Relaxed structures from a DFT study of one Kr atom in amorphous Si4O5N2

They can include metastable forms, forms that only their symmetry keeps from distorting, and reference structures, such as a clean host or a free molecule. Many lattices were held, and may come from another functional. Learned potentials proposed many of the starting structures, and made any amorphous part.

A cell of the film with one added Kr (1 Kr, 20 N, 50 O and 40 Si atoms), relaxed in r2SCAN+rVV10:
111
Lattice="11.6007 0.2662 -0.1371 0.2662 11.3805 0.1104 -0.1371 0.1104 11.2703" pbc="T T T"
O 8.35 3.071 0.297
N 5.753 4.033 0.457
O 10.58 6.402 0.519
Si 4.742 7.854 0.472
Si 4.13 3.386 0.611
O 5.855 6.691 0.612
O 3.055 4.591 0.682
Si 2.24 5.983 0.849
O 3.297 7.202 0.793
O 10.111 9.181 1.016
Si 4.363 10.634 1.112
Si 7.154 3.491 1.318
O 4.805 9.124 1.461
N 0.146 0.654 1.575
N 9.037 11.57 1.643
O 5.225 0.17 1.659
O 2.943 11.088 1.728
O 4.072 2.554 1.993
Si 11.1 5.978 1.975
Si 10.226 0.907 2.187
O 10.753 4.394 2.204
Si 9.409 10.013 2.224
N 6.687 2.203 2.305
O 8.048 4.446 2.334
N 1.231 5.936 2.295
Si 1.491 0.111 2.593
Si 5.17 1.503 2.566
Si 7.895 1.12 2.788
N 9.397 2.119 3.009
Si 9.422 3.841 2.989
O 10.164 6.826 2.979
O 10.657 10.765 3.211
N 8.701 9.091 3.443
O 1.836 1.277 3.639
O 1.465 10.132 3.595
O 2.164 3.864 3.799
Si 1.758 5.425 3.884
O 4.625 1.107 4.019
O 6.241 8.652 4.026
N 7.515 11.494 3.992
Si 9.695 7.878 4.095
Si 7.33 9.913 4.307
Si 11.728 10.12 4.329
O 9.641 4.404 4.496
O 3.023 6.252 4.499
Si 1.885 2.524 4.674
Kr 5.85 4.471 4.668
N 11.215 8.55 4.744
N 0.452 5.581 5.053
Si 11.059 4.464 5.279
O 8.913 7.159 5.304
N 0.373 2.726 5.428
O 11.612 11.193 5.513
Si 4.252 1.023 5.557
Si 5.866 8.455 5.612
O 4.287 8.22 5.762
N 3.111 2.289 5.885
Si 3.299 6.973 5.947
Si 0.349 7.082 5.942
N 6.747 9.861 6.007
O 3.639 11.072 6.058
O 1.844 7.569 6.367
O 5.564 0.984 6.521
O 6.585 7.247 6.465
Si 8.175 7.196 6.764
N 10.74 4.301 6.963
Si 0.055 2.597 7.137
O 3.931 5.98 7.064
Si 11.659 11.248 7.125
N 11.023 7.165 7.237
Si 6.729 11.092 7.16
O 11.051 1.405 7.448
Si 2.911 2.53 7.578
O 8.745 8.472 7.626
Si 3.11 10.948 7.593
N 8.619 5.844 7.69
O 10.76 10.054 7.715
O 1.553 10.6 7.691
O 8.23 11.557 7.674
Si 10.323 5.661 7.836
O 6.233 4.634 7.872
O 1.392 2.948 7.971
Si 4.677 5.033 8.149
Si 10.317 8.537 8.075
O 3.879 3.648 8.171
O 3.905 9.742 8.291
N 3.15 1.029 8.37
Si 7.647 4.852 8.652
N 6.325 10.647 8.851
O 8.524 3.516 8.998
Si 7.894 11.227 9.262
O 10.757 5.569 9.389
Si 4.895 10.017 9.548
O 4.662 5.681 9.654
N 10.664 8.3 9.763
O 7.756 1.219 9.977
O 8.824 10.156 10.03
Si 2.958 1.064 10.084
O 7.265 5.576 10.077
Si 8.739 2.469 10.232
O 4.967 8.568 10.274
Si 11.173 6.773 10.385
O 1.356 1.035 10.474
O 10.305 2.007 10.465
O 11.322 10.86 10.623
O 3.568 2.442 10.709
Si 10.211 9.672 10.704
N 4.089 11.04 10.707
Si 5.822 5.585 10.814
O 1.155 6.361 10.832
Si -0.098 0.721 11.09

A cell of the film with one added Kr (1 Kr, 20 N, 50 O and 40 Si atoms), relaxed in r2SCAN+rVV10:
111
Lattice="11.6007 0.2662 -0.1371 0.2662 11.3805 0.1104 -0.1371 0.1104 11.2703" pbc="T T T"
O 8.249 2.929 0.263
N 5.714 4.033 0.54
O 10.601 6.389 0.521
Si 4.75 7.866 0.493
O 5.847 6.689 0.629
Si 4.09 3.392 0.712
O 3.066 4.628 0.794
O 3.294 7.244 0.831
Si 2.247 6.015 0.899
O 10.146 9.167 1.046
Si 4.4 10.651 1.125
Si 7.139 3.455 1.334
O 4.851 9.143 1.47
N 0.159 0.608 1.6
O 5.253 0.2 1.669
O 2.974 11.082 1.748
N 9.043 11.552 1.679
Si 11.105 5.973 1.984
O 4.072 2.553 2.089
Si 10.239 0.884 2.213
O 10.776 4.383 2.207
Si 9.428 9.996 2.248
O 8.08 4.427 2.285
N 1.226 5.961 2.33
N 6.692 2.217 2.396
Si 1.507 0.075 2.608
Si 5.18 1.495 2.63
Si 7.907 1.112 2.826
N 9.415 2.11 3.019
Si 9.438 3.829 2.978
O 10.153 6.806 2.982
O 10.666 10.755 3.253
N 8.709 9.073 3.457
O 1.481 10.085 3.591
O 1.829 1.24 3.664
O 2.129 3.839 3.796
Si 1.755 5.406 3.904
O 6.252 8.635 4.002
N 7.528 11.48 4.026
O 4.614 1.04 4.057
Si 9.696 7.855 4.106
Si 7.338 9.894 4.312
Si 11.754 10.088 4.345
O 9.634 4.404 4.484
O 3.038 6.202 4.524
Si 1.864 2.502 4.681
N 11.212 8.527 4.752
N 0.451 5.561 5.072
Si 11.044 4.451 5.281
O 8.924 7.127 5.315
N 0.348 2.704 5.43
O 11.697 11.146 5.547
Si 4.217 0.991 5.59
Si 5.866 8.424 5.583
O 4.281 8.233 5.714
N 3.096 2.285 5.896
Si 3.298 6.99 5.938
Si 0.344 7.065 5.951
N 6.74 9.819 6.002
O 3.563 11.073 6.098
O 1.838 7.579 6.348
O 6.585 7.211 6.432
O 5.536 0.916 6.544
Si 8.17 7.173 6.767
N 10.703 4.28 6.959
Si 0.006 2.569 7.134
O 3.953 6.065 7.089
N 11.029 7.139 7.249
Si 6.732 11.036 7.163
Si 11.662 11.222 7.158
O 11.002 1.378 7.442
Si 2.86 2.554 7.583
O 8.753 8.445 7.627
O 8.258 11.466 7.622
N 8.615 5.839 7.725
O 10.75 10.026 7.72
Si 3.089 10.97 7.652
O 1.538 10.605 7.809
O 6.218 4.699 7.853
Si 10.321 5.639 7.85
O 1.332 2.917 7.982
O 3.76 3.753 8.127
Si 10.326 8.507 8.09
Si 4.657 5.08 8.156
O 3.934 9.779 8.314
N 3.134 1.068 8.403
Si 7.637 4.841 8.671
N 6.387 10.599 8.867
O 8.554 3.516 9.017
Si 8.015 11.096 9.218
Kr 5.833 2.206 9.366
O 10.788 5.546 9.395
Si 4.934 10.023 9.569
O 4.647 5.658 9.69
N 10.73 8.28 9.772
O 8.264 1.005 9.911
O 8.771 9.919 10.025
Si 2.938 1.069 10.125
O 7.24 5.51 10.118
Si 8.854 2.456 10.233
O 4.96 8.57 10.288
Si 11.211 6.748 10.391
O 1.35 0.926 10.481
O 10.444 2.179 10.56
O 11.189 10.92 10.608
Si 10.205 9.627 10.721
N 4.138 11.073 10.72
O 3.403 2.467 10.837
Si 5.798 5.56 10.858
O 1.187 6.339 10.856
Si -0.103 0.726 11.12

A cell of the film with one added Kr (1 Kr, 20 N, 50 O and 40 Si atoms), relaxed in r2SCAN+rVV10:
111
Lattice="11.6007 0.2662 -0.1371 0.2662 11.3805 0.1104 -0.1371 0.1104 11.2703" pbc="T T T"
O 8.35 3.125 0.333
N 5.735 4.004 0.43
Si 4.561 7.862 0.436
O 10.537 6.505 0.534
Si 4.115 3.385 0.623
O 5.53 6.585 0.614
Kr 7.774 8.202 0.576
O 3.075 4.625 0.728
O 3.079 7.299 0.727
Si 2.171 5.968 0.838
O 10.375 9.378 1.056
Si 4.343 10.655 1.093
Si 7.121 3.516 1.331
O 4.683 9.118 1.442
N 8.791 0.251 1.564
N 0.133 0.719 1.558
O 5.237 0.143 1.658
O 2.937 11.181 1.681
O 4.055 2.525 1.987
Si 11.055 6.033 1.977
Si 10.233 1.002 2.21
O 10.673 4.457 2.182
Si 9.508 10.097 2.242
N 6.664 2.224 2.321
N 1.183 5.942 2.29
O 7.967 4.492 2.375
Si 1.479 0.148 2.555
Si 5.164 1.48 2.566
Si 7.895 1.169 2.816
N 9.377 2.195 3.032
Si 9.365 3.912 3.006
O 10.149 6.887 2.998
O 10.686 10.896 3.293
N 8.775 9.187 3.463
O 1.483 10.139 3.518
O 1.795 1.293 3.632
O 2.129 3.879 3.784
Si 1.731 5.442 3.871
O 4.597 1.065 4.009
O 6.296 8.705 3.998
N 7.516 11.557 4.032
Si 9.729 7.954 4.12
Si 7.374 9.968 4.316
O 3.014 6.268 4.45
O 9.62 4.481 4.507
Si 0.193 9.902 4.47
Si 1.851 2.541 4.66
N 11.256 8.602 4.754
N 0.445 5.613 5.061
Si 11.041 4.503 5.286
O 8.928 7.252 5.324
N 0.342 2.757 5.419
Si 4.2 0.995 5.544
Si 5.884 8.482 5.573
O 4.302 8.236 5.688
O 0.206 10.943 5.685
N 3.086 2.29 5.853
Si 3.313 6.99 5.891
Si 0.362 7.115 5.955
N 6.773 9.871 6.014
O 3.538 11.075 6.045
O 6.58 7.265 6.431
O 1.869 7.581 6.36
O 5.492 0.933 6.537
Si 8.163 7.244 6.768
N 10.725 4.328 6.972
O 3.951 5.975 6.979
Si 0.042 2.621 7.13
N 11.02 7.193 7.245
Si 6.725 11.092 7.182
Si 11.709 11.253 7.158
O 11.074 1.415 7.446
Si 2.894 2.534 7.543
Si 3.1 10.951 7.609
N 8.588 5.874 7.67
O 8.732 8.489 7.682
O 10.74 10.075 7.66
O 8.212 11.62 7.675
O 6.224 4.655 7.825
Si 10.288 5.692 7.833
O 1.559 10.568 7.836
O 1.388 2.979 7.947
O 3.888 3.636 8.103
Si 4.662 5.027 8.081
Si 10.317 8.571 8.086
O 3.982 9.774 8.245
N 3.138 1.047 8.354
Si 7.607 4.904 8.647
N 6.376 10.632 8.892
O 8.492 3.585 9.03
Si 7.93 11.287 9.273
O 10.638 5.62 9.405
Si 4.913 10.031 9.55
O 4.577 5.646 9.592
N 10.715 8.363 9.774
O 7.724 1.287 9.987
O 8.973 10.305 10.017
Si 2.964 1.108 10.068
O 7.158 5.637 10.058
Si 8.717 2.529 10.253
O 4.886 8.569 10.263
Si 11.13 6.801 10.388
O 1.371 1.169 10.478
O 10.287 2.063 10.458
O 11.455 10.948 10.535
O 3.583 2.483 10.683
Si 10.343 9.777 10.701
N 4.088 11.071 10.685
Si 5.7 5.558 10.779
O 1.088 6.221 10.805
Si -0.079 0.814 11.071

A cell of the film with one added Kr (1 Kr, 20 N, 50 O and 40 Si atoms), relaxed in r2SCAN+rVV10:
111
Lattice="11.6342 0.0814 0.1284 0.0726 10.8882 0.2181 0.1301 0.2292 11.4062" pbc="T T T"
O 5.087 1.838 0.298
N 9.281 4.72 0.313
N 11.431 3.11 0.424
Si 1.467 6.419 0.356
O 6.722 4.949 0.525
O 7.692 2.501 0.608
Si 6.62 1.292 0.704
N 9.683 7.416 0.685
N 0.724 7.949 0.693
O 4.343 5.19 1.324
Si 9.164 8.911 1.374
Si 9.536 5.873 1.528
N 1.886 5.813 1.931
O 6.953 0.56 2.115
Si 10.937 3.35 2.1
Si 0.26 8.668 2.173
O 10.45 9.521 2.163
N 10.909 5.093 2.326
O 4.063 7.678 2.323
O 7.859 8.644 2.279
Si 3.507 6.094 2.353
O 1.32 9.867 2.508
O 8.302 6.042 2.559
O 9.456 2.974 2.748
O 0.347 2.354 2.852
Si 0.546 5.8 3.026
Si 7.806 7.392 3.307
O 5.446 2.134 3.441
O 3.133 0.46 3.497
N 11.607 7.474 3.481
Si 6.736 1.065 3.656
O 6.308 7.256 3.819
O 3.915 6.011 3.937
Si 4.705 7.478 3.859
Si 1.852 10.467 3.906
Si 4.423 1.133 4.246
Si 9.035 2.959 4.338
O 8.101 1.582 4.372
O 0.885 5.008 4.412
O 8.927 7.727 4.406
Si 0.293 2.023 4.473
N 0.508 0.321 4.705
Si 10.472 7.511 4.803
O 4.409 8.731 4.82
O 7.957 4.052 4.936
O 1.865 9.162 4.896
N 5.801 10.944 4.85
O 1.618 2.712 5.109
N 10.6 3.136 5.181
O 3.946 1.764 5.632
O 10.553 6.081 5.644
O 10.794 8.901 5.564
Si 11.417 4.669 5.713
Si 0.53 9.618 5.74
O 3.684 4.331 5.824
Si 5.267 9.681 5.83
Si 2.926 2.923 6.008
O 7.62 6.358 6.143
O 5.107 6.647 6.135
Si 7.589 4.753 6.366
O 6.498 8.835 6.482
Si 4.592 5.248 6.775
Si 6.472 7.258 6.811
O 4.275 10.222 7.046
O 0.475 4.327 7.075
O 0.866 9.063 7.217
O 8.877 4.413 7.265
N 6.088 4.457 7.281
O 2.543 2.786 7.56
O 3.644 5.813 7.964
Si 1.352 3.601 8.288
Kr 9.562 7.323 8.282
O 9.581 2.264 8.365
O 6.49 7.028 8.418
O 11.336 11.059 8.42
Si 3.806 10.133 8.607
Si 9.147 3.774 8.702
Si 0.604 9.671 8.678
Si 10.084 0.895 9.027
O 5.608 2.454 9.002
Si 6.097 4 8.984
O 0.665 2.481 9.22
N 2.149 10.05 9.206
O 8.864 10.841 9.162
N 4.553 8.753 9.264
O 10.451 4.43 9.414
O 2.043 4.557 9.421
Si 3.378 5.489 9.526
N 3.973 0.513 9.61
N 7.724 4.052 9.629
Si 6.063 8.041 9.612
O 7.332 8.975 9.822
O 11.383 8.832 9.866
N 4.939 4.874 10.019
Si 5.291 1.381 10.173
Si 7.936 10.346 10.372
O 10.64 1.11 10.552
N 2.907 6.78 10.642
N 6.715 0.544 10.686
Si 0.351 1.909 10.713
Si 2.69 10.751 10.692
Si 3.951 8.18 10.792
Si 10.919 4.726 10.939
N 0.204 6.084 10.867
N 5.491 7.399 11.106
Si 11.234 7.807 11.132
O 1.576 0.903 11.178
Si 7.958 4.193 11.338
Si 5.431 5.722 11.465
O 3.287 9.472 11.575
O 8.924 10.152 11.622

A cell of the film with one added Kr (1 Kr, 20 N, 50 O and 40 Si atoms), relaxed in r2SCAN+rVV10:
111
Lattice="11.6342 0.0814 0.1284 0.0726 10.8882 0.2181 0.1301 0.2292 11.4062" pbc="T T T"
O 5.031 1.772 0.307
N 9.287 4.698 0.331
Si 1.454 6.458 0.345
N 11.452 3.12 0.429
O 6.737 4.992 0.533
N 0.679 7.99 0.645
Si 6.588 1.283 0.676
O 7.628 2.523 0.654
N 9.649 7.413 0.664
O 4.339 5.202 1.322
Si 9.121 8.898 1.384
Si 9.534 5.871 1.529
N 1.876 5.866 1.924
O 6.916 0.507 2.063
Si 10.948 3.368 2.099
Si 0.219 8.678 2.151
O 10.402 9.509 2.177
N 10.916 5.108 2.322
O 4.087 7.673 2.336
O 7.825 8.607 2.291
Si 3.5 6.104 2.351
O 1.27 9.89 2.465
O 8.316 6.022 2.58
O 9.465 2.996 2.736
O 0.356 2.373 2.851
Si 0.541 5.824 3.027
Si 7.802 7.366 3.327
O 3.096 0.473 3.438
O 5.425 2.115 3.397
N 11.588 7.49 3.477
Si 6.707 1.038 3.593
O 6.309 7.21 3.849
O 3.894 5.992 3.938
Si 4.707 7.447 3.875
Si 1.817 10.484 3.859
Si 4.395 1.114 4.192
O 8.08 1.588 4.272
Si 9.022 2.964 4.317
O 0.872 5.028 4.413
O 8.922 7.726 4.418
Si 0.292 2.042 4.472
N 0.497 0.336 4.687
Si 10.468 7.523 4.821
O 4.379 8.685 4.837
O 1.845 9.172 4.839
N 5.755 10.896 4.765
O 7.955 4.044 4.96
O 1.617 2.73 5.109
N 10.591 3.146 5.175
O 3.931 1.737 5.59
O 10.786 8.916 5.58
Si 11.412 4.683 5.724
O 10.562 6.108 5.689
Si 0.534 9.631 5.716
O 3.725 4.306 5.837
Si 5.245 9.661 5.806
Si 2.937 2.911 6.001
O 5.158 6.628 6.141
O 7.691 6.366 6.203
Si 7.619 4.756 6.397
O 6.494 8.836 6.46
Si 4.619 5.242 6.785
Si 6.513 7.264 6.824
O 4.25 10.196 7.025
Kr 7.09 1.105 7.08
O 0.483 4.323 7.078
O 0.915 9.079 7.181
O 8.899 4.372 7.288
N 6.115 4.47 7.308
O 2.544 2.77 7.552
O 3.658 5.819 7.957
Si 1.369 3.604 8.287
O 6.558 7.051 8.432
O 11.397 11.057 8.443
O 9.63 2.255 8.486
Si 3.793 10.093 8.59
Si 9.158 3.769 8.74
Si 0.602 9.615 8.66
Si 6.09 4.042 9.013
Si 10.168 0.875 9.095
O 5.462 2.553 9.061
O 0.674 2.5 9.237
N 2.141 9.974 9.239
O 8.995 10.771 9.236
N 4.567 8.731 9.251
O 10.448 4.485 9.415
O 2.065 4.565 9.414
Si 3.386 5.517 9.526
N 3.969 0.481 9.571
Si 6.088 8.054 9.62
N 7.719 4.032 9.654
O 11.301 8.702 9.731
O 7.348 9.002 9.819
N 4.954 4.945 10.031
Si 5.25 1.39 10.154
Si 7.95 10.368 10.378
N 6.734 0.615 10.601
O 10.737 1.054 10.616
N 2.906 6.805 10.642
Si 0.41 1.919 10.739
Si 2.705 10.733 10.691
Si 3.967 8.19 10.793
Si 10.927 4.726 10.945
N 0.202 6.084 10.875
N 5.512 7.439 11.129
Si 11.194 7.791 11.091
O 1.654 0.935 11.187
Si 7.947 4.198 11.363
Si 5.442 5.765 11.482
O 3.32 9.477 11.592
O 8.855 10.188 11.688

A cell of the film with one added Kr (1 Kr, 20 N, 50 O and 40 Si atoms), relaxed in r2SCAN+rVV10:
111
Lattice="11.6342 0.0814 0.1284 0.0726 10.8882 0.2181 0.1301 0.2292 11.4062" pbc="T T T"
O 5.032 1.864 0.262
N 9.296 4.684 0.325
Si 1.474 6.448 0.332
N 11.474 3.12 0.434
O 6.744 4.947 0.52
O 7.65 2.478 0.604
N 0.699 7.983 0.627
Si 6.547 1.292 0.693
N 9.664 7.397 0.672
O 4.357 5.185 1.312
Si 9.141 8.886 1.383
Si 9.543 5.854 1.528
N 1.901 5.853 1.909
O 6.851 0.559 2.107
Si 10.962 3.355 2.098
Si 0.241 8.659 2.138
O 10.425 9.497 2.171
N 10.929 5.093 2.32
Si 3.526 6.098 2.339
O 4.114 7.668 2.317
O 7.841 8.608 2.289
O 1.294 9.865 2.465
O 8.319 6.016 2.572
O 9.472 2.996 2.723
O 0.357 2.348 2.854
Si 0.569 5.801 3.011
Si 7.819 7.363 3.324
O 3.09 0.477 3.443
O 5.344 2.156 3.419
N 11.614 7.464 3.449
Si 6.648 1.114 3.627
O 3.912 6.003 3.929
O 6.328 7.217 3.854
Si 4.726 7.458 3.864
Si 1.824 10.471 3.858
Si 4.355 1.136 4.231
O 7.987 1.733 4.275
Si 9.016 3.028 4.301
O 0.896 5.01 4.402
O 8.957 7.721 4.4
Si 0.275 2.015 4.473
N 0.493 0.309 4.682
Si 10.5 7.477 4.791
O 4.409 8.717 4.806
O 1.89 9.17 4.848
N 5.749 10.967 4.847
O 7.999 4.159 4.933
O 1.581 2.719 5.138
N 10.585 3.141 5.163
O 3.878 1.727 5.631
O 10.882 8.819 5.582
Si 11.43 4.657 5.708
O 10.566 6.066 5.653
Si 0.573 9.607 5.721
O 3.714 4.304 5.823
Si 5.217 9.693 5.828
Si 2.908 2.923 6.018
O 5.144 6.626 6.13
O 7.688 6.427 6.217
Si 7.641 4.813 6.386
Kr 8.808 10.636 6.404
O 6.428 8.85 6.513
Si 4.623 5.23 6.769
Si 6.478 7.277 6.837
O 4.199 10.202 7.038
O 0.482 4.319 7.077
O 0.936 9.118 7.205
O 8.921 4.44 7.279
N 6.132 4.466 7.279
O 2.549 2.796 7.574
O 3.67 5.8 7.953
Si 1.357 3.609 8.3
O 9.664 2.291 8.388
O 6.527 7.035 8.439
O 11.329 11.027 8.502
Si 3.769 10.107 8.612
Si 9.183 3.79 8.709
Si 0.581 9.615 8.687
O 5.605 2.451 8.984
Si 6.121 3.993 8.978
Si 10.108 0.921 9.096
O 0.685 2.484 9.242
N 4.587 8.768 9.275
N 2.122 9.962 9.271
O 8.844 10.946 9.275
O 10.474 4.477 9.415
O 2.056 4.573 9.421
Si 3.4 5.493 9.519
N 3.921 0.518 9.582
N 7.747 4.03 9.63
Si 6.1 8.055 9.623
O 11.28 8.677 9.729
O 7.388 8.974 9.813
N 4.962 4.877 10.011
Si 5.243 1.382 10.148
Si 7.907 10.359 10.42
O 10.671 1.122 10.616
N 2.928 6.793 10.632
N 6.631 0.509 10.703
Si 0.391 1.914 10.741
Si 2.686 10.723 10.717
Si 3.983 8.184 10.8
Si 10.94 4.718 10.949
N 0.215 6.073 10.877
N 5.52 7.403 11.111
Si 11.202 7.773 11.093
O 1.602 0.899 11.208
Si 7.966 4.17 11.341
Si 5.454 5.722 11.459
O 3.331 9.471 11.604
O 8.882 10.168 11.677

A cell of the film with one added Kr (1 Kr, 20 N, 50 O and 40 Si atoms), relaxed in r2SCAN+rVV10:
111
Lattice="11.6342 0.0814 0.1284 0.0726 10.8882 0.2181 0.1301 0.2292 11.4062" pbc="T T T"
O 5.158 1.812 0.277
N 9.256 4.697 0.318
Si 1.451 6.449 0.341
N 11.369 3.067 0.433
O 7.766 2.4 0.55
O 6.685 4.823 0.557
N 0.671 7.982 0.628
Si 6.665 1.216 0.676
N 9.65 7.385 0.668
Si 9.135 8.887 1.345
O 4.354 5.295 1.355
Si 9.505 5.853 1.53
Kr 2.803 2.801 1.59
N 1.865 5.901 1.936
O 6.973 0.522 2.115
Si 10.86 3.328 2.106
Si 0.214 8.667 2.141
O 10.404 9.514 2.146
O 7.823 8.627 2.242
N 10.889 5.075 2.32
Si 3.484 6.175 2.373
O 4.05 7.751 2.383
O 1.279 9.861 2.489
O 8.271 6.035 2.561
O 9.366 3.02 2.759
O 0.2 2.27 2.865
Si 0.515 5.809 3.018
Si 7.777 7.395 3.296
O 5.436 2.083 3.419
O 3.14 0.369 3.518
N 11.551 7.475 3.458
Si 6.734 1.033 3.654
O 6.29 7.276 3.842
Si 4.687 7.497 3.913
Si 1.829 10.425 3.898
O 3.877 6.041 3.957
Si 4.415 1.092 4.242
O 8.084 1.57 4.386
Si 8.996 2.961 4.357
O 0.847 5.012 4.404
O 8.897 7.74 4.392
Si 0.247 1.994 4.489
N 0.507 0.292 4.723
Si 10.436 7.511 4.803
O 4.384 8.724 4.901
O 1.818 9.1 4.856
N 5.803 10.921 4.868
O 7.926 4.048 4.967
O 1.595 2.705 5.062
N 10.567 3.129 5.196
O 3.922 1.759 5.603
O 10.762 8.886 5.589
Si 11.385 4.671 5.716
O 10.528 6.091 5.662
Si 0.515 9.583 5.732
O 3.67 4.32 5.836
Si 5.262 9.682 5.878
Si 2.896 2.913 5.981
O 5.135 6.619 6.134
O 7.659 6.372 6.18
Si 7.593 4.764 6.395
O 6.487 8.832 6.534
Si 4.596 5.23 6.78
Si 6.486 7.249 6.829
O 0.457 4.314 7.07
O 4.264 10.237 7.081
O 0.895 9.035 7.196
N 6.089 4.439 7.295
O 8.89 4.442 7.284
O 2.498 2.751 7.53
O 3.662 5.812 7.972
O 9.613 2.268 8.335
Si 1.334 3.583 8.283
O 6.509 6.984 8.428
O 11.326 11.002 8.431
Si 3.783 10.105 8.633
Si 9.151 3.766 8.702
Si 0.574 9.59 8.664
Si 10.071 0.88 8.996
O 5.598 2.413 9
Si 6.087 3.964 8.994
O 8.827 10.862 9.115
O 0.654 2.473 9.236
N 2.119 9.959 9.237
N 4.588 8.749 9.279
O 10.441 4.443 9.419
O 2.044 4.542 9.401
Si 3.377 5.474 9.529
N 3.922 0.495 9.633
N 7.718 4.012 9.629
Si 6.095 8.012 9.609
O 11.275 8.672 9.729
O 7.405 8.899 9.78
N 4.928 4.843 10.038
Si 5.283 1.331 10.168
Si 7.942 10.299 10.326
O 10.598 1.089 10.529
N 2.909 6.775 10.639
N 6.687 0.446 10.669
Si 0.309 1.876 10.714
Si 2.65 10.695 10.712
Si 3.978 8.158 10.796
N 0.198 6.053 10.883
Si 10.902 4.701 10.953
N 5.523 7.373 11.102
Si 11.185 7.761 11.089
O 1.505 0.832 11.171
Si 7.956 4.125 11.339
Si 5.44 5.699 11.478
O 3.294 9.434 11.592
O 8.936 10.124 11.574

A cell of the film with one added Kr (1 Kr, 20 N, 50 O and 40 Si atoms), relaxed in r2SCAN+rVV10:
111
Lattice="11.6342 0.0814 0.1284 0.0726 10.8882 0.2181 0.1301 0.2292 11.4062" pbc="T T T"
O 4.965 1.79 0.302
Si 1.511 6.369 0.35
N 9.364 4.565 0.365
O 6.87 5.103 0.43
N 11.526 3.08 0.452
N 9.646 7.259 0.503
N 0.712 7.885 0.635
O 7.511 2.571 0.731
Si 6.502 1.305 0.752
Si 9.114 8.714 1.228
O 4.476 5.211 1.337
Si 9.58 5.804 1.5
Kr 9.861 0.789 1.934
N 1.978 5.817 1.934
Si 10.978 3.418 2.122
Si 0.274 8.571 2.142
O 10.375 9.147 2.136
O 6.849 0.557 2.15
O 7.813 8.506 2.152
N 11.026 5.158 2.263
O 4.154 7.683 2.336
Si 3.6 6.099 2.351
O 1.209 9.885 2.451
O 8.372 5.982 2.558
O 0.382 2.468 2.92
O 9.475 3.288 2.857
Si 0.642 5.799 3.042
Si 7.854 7.338 3.281
O 3.111 0.48 3.41
O 5.397 2.179 3.448
N 0.105 7.378 3.407
Si 6.702 1.135 3.679
Si 1.813 10.505 3.824
O 3.978 6.007 3.943
O 6.378 7.226 3.865
Si 4.775 7.471 3.878
Si 4.381 1.136 4.211
O 8.074 1.706 4.343
O 9.004 7.713 4.335
Si 9.044 3.076 4.406
O 0.917 4.998 4.433
Si 0.302 2.074 4.522
N 0.51 0.359 4.674
Si 10.538 7.52 4.802
O 4.45 8.723 4.827
O 1.884 9.208 4.816
N 5.781 10.98 4.854
O 7.979 4.149 5.026
O 1.619 2.743 5.185
N 10.613 3.171 5.263
O 10.817 8.936 5.542
O 3.898 1.721 5.611
O 10.622 6.129 5.707
Si 0.565 9.645 5.695
O 3.785 4.308 5.84
Si 11.466 4.701 5.766
Si 5.262 9.71 5.836
Si 2.965 2.933 6.029
O 7.724 6.463 6.226
O 5.183 6.648 6.16
Si 7.664 4.858 6.452
O 6.498 8.893 6.516
Si 4.67 5.246 6.799
Si 6.52 7.318 6.844
O 4.234 10.217 7.034
O 0.553 4.361 7.119
O 0.952 9.069 7.152
N 6.171 4.484 7.329
O 8.96 4.539 7.341
O 2.621 2.798 7.587
O 3.703 5.79 7.981
O 9.709 2.3 8.249
Si 1.426 3.605 8.316
O 6.549 7.055 8.443
O 11.292 10.954 8.395
Si 0.588 9.578 8.63
Si 3.767 10.102 8.589
Si 9.221 3.766 8.706
Si 10.105 0.918 8.963
O 5.585 2.456 9.021
Si 6.156 3.978 9.013
O 0.734 2.467 9.223
N 4.531 8.728 9.235
N 2.11 9.995 9.219
O 8.8 10.999 9.151
O 10.511 4.413 9.433
O 2.139 4.517 9.465
Si 3.457 5.468 9.549
N 3.948 0.479 9.588
Si 6.072 8.088 9.594
N 7.79 3.943 9.653
O 11.341 8.624 9.699
O 7.3 9.086 9.707
N 5.027 4.887 10.044
Si 5.249 1.363 10.172
Si 7.92 10.406 10.348
O 10.665 1.138 10.483
N 6.695 0.569 10.732
Si 0.393 1.894 10.71
N 2.966 6.751 10.657
Si 2.676 10.709 10.688
N 0.286 6 10.836
Si 3.968 8.172 10.784
Si 10.996 4.656 10.954
Si 11.251 7.686 11.041
N 5.532 7.461 11.102
O 1.575 0.855 11.19
Si 7.989 4.171 11.357
Si 5.524 5.785 11.455
O 8.95 10.043 11.528
O 3.288 9.446 11.579
